Relaxed crystal structures

WAl15C8 (P3m1), relaxed in r2SCAN:
{"group": "P3m1", "cell": {"a": 6.233, "c": 9.362}, "sites": [["W", "1a", 0, 0, 0], ["Al", "1a", 0, 0, 0.284], ["Al", "1b", "1/3", "2/3", 0.5134], ["Al", "1b", "1/3", "2/3", 0.7914], ["Al", "3d", 0.4979, 0.5021, 0.294], ["Al", "3d", 0.5007, 0.4993, 0.023], ["Al", "3d", 0.827, 0.173, 0.7862], ["Al", "3d", 0.8349, 0.1651, 0.5083], ["C", "1c", "2/3", "1/3", 0.4035], ["C", "1c", "2/3", "1/3", 0.9028], ["C", "3d", 0.1667, 0.8333, 0.404], ["C", "3d", 0.1669, 0.8331, 0.9005]]}

TcAl15C8 (P3m1), relaxed in r2SCAN:
{"group": "P3m1", "cell": {"a": 6.234, "c": 9.315}, "sites": [["Tc", "1a", 0, 0, 0], ["Al", "1a", 0, 0, 0.2772], ["Al", "1b", "1/3", "2/3", 0.5034], ["Al", "1b", "1/3", "2/3", 0.7822], ["Al", "3d", 0.4986, 0.5014, 0.2836], ["Al", "3d", 0.5007, 0.4993, 0.0076], ["Al", "3d", 0.831, 0.169, 0.7811], ["Al", "3d", 0.8342, 0.1658, 0.5006], ["C", "1c", "2/3", "1/3", 0.3926], ["C", "1c", "2/3", "1/3", 0.8923], ["C", "3d", 0.1666, 0.8334, 0.3937], ["C", "3d", 0.1676, 0.8324, 0.8915]]}

OsAl15C8 (P3m1), relaxed in r2SCAN:
{"group": "P3m1", "cell": {"a": 6.227, "c": 9.299}, "sites": [["Os", "1a", 0, 0, 0], ["Al", "1a", 0, 0, 0.2687], ["Al", "1b", "1/3", "2/3", 0.4961], ["Al", "1b", "1/3", "2/3", 0.7768], ["Al", "3d", 0.4983, 0.5017, 0.275], ["Al", "3d", 0.5012, 0.4988, 0.9981], ["Al", "3d", 0.8315, 0.1685, 0.7733], ["Al", "3d", 0.8337, 0.1663, 0.4921], ["C", "1c", "2/3", "1/3", 0.3822], ["C", "1c", "2/3", "1/3", 0.8836], ["C", "3d", 0.1668, 0.8332, 0.3857], ["C", "3d", 0.1667, 0.8333, 0.8836]]}

MoAl15C8 (P3m1), relaxed in r2SCAN:
{"group": "P3m1", "cell": {"a": 6.232, "c": 9.382}, "sites": [["Mo", "1a", 0, 0, 0], ["Al", "1a", 0, 0, 0.2805], ["Al", "1b", "1/3", "2/3", 0.4992], ["Al", "1b", "1/3", "2/3", 0.7758], ["Al", "3d", 0.4981, 0.5019, 0.2784], ["Al", "3d", 0.5015, 0.4985, 0.0005], ["Al", "3d", 0.8308, 0.1692, 0.7744], ["Al", "3d", 0.833, 0.167, 0.4958], ["C", "1c", "2/3", "1/3", 0.3863], ["C", "1c", "2/3", "1/3", 0.8854], ["C", "3d", 0.1673, 0.8327, 0.3906], ["C", "3d", 0.1678, 0.8322, 0.8847]]}

ReAl15C8 (P3m1), relaxed in r2SCAN:
{"group": "P3m1", "cell": {"a": 6.236, "c": 9.313}, "sites": [["Re", "1a", 0, 0, 0], ["Al", "1a", 0, 0, 0.2776], ["Al", "1b", "1/3", "2/3", 0.5083], ["Al", "1b", "1/3", "2/3", 0.7881], ["Al", "3d", 0.4984, 0.5016, 0.2884], ["Al", "3d", 0.5011, 0.4989, 0.0147], ["Al", "3d", 0.8292, 0.1708, 0.7835], ["Al", "3d", 0.8348, 0.1652, 0.5038], ["C", "1c", "2/3", "1/3", 0.3972], ["C", "1c", "2/3", "1/3", 0.8971], ["C", "3d", 0.1666, 0.8334, 0.3978], ["C", "3d", 0.1673, 0.8327, 0.8965]]}

NbAl15C8 (P3m1), relaxed in r2SCAN:
{"group": "P3m1", "cell": {"a": 6.237, "c": 9.422}, "sites": [["Nb", "1a", 0, 0, 0], ["Al", "1a", 0, 0, 0.2883], ["Al", "1b", "1/3", "2/3", 0.5066], ["Al", "1b", "1/3", "2/3", 0.7814], ["Al", "3d", 0.4974, 0.5026, 0.2862], ["Al", "3d", 0.5014, 0.4986, 0.0126], ["Al", "3d", 0.828, 0.172, 0.7791], ["Al", "3d", 0.8331, 0.1669, 0.5023], ["C", "1c", "2/3", "1/3", 0.3951], ["C", "1c", "2/3", "1/3", 0.8937], ["C", "3d", 0.1672, 0.8328, 0.3994], ["C", "3d", 0.168, 0.832, 0.8917]]}

RuAl15C8 (P3m1), relaxed in r2SCAN:
{"group": "P3m1", "cell": {"a": 6.225, "c": 9.303}, "sites": [["Ru", "1a", 0, 0, 0], ["Al", "1a", 0, 0, 0.269], ["Al", "1b", "1/3", "2/3", 0.4921], ["Al", "1b", "1/3", "2/3", 0.7721], ["Al", "3d", 0.4988, 0.5012, 0.2715], ["Al", "3d", 0.501, 0.499, 0.9933], ["Al", "3d", 0.8333, 0.1667, 0.4901], ["Al", "3d", 0.8329, 0.1671, 0.7716], ["C", "1c", "2/3", "1/3", 0.3795], ["C", "1c", "2/3", "1/3", 0.88], ["C", "3d", 0.1667, 0.8333, 0.3825], ["C", "3d", 0.1669, 0.8331, 0.8803]]}
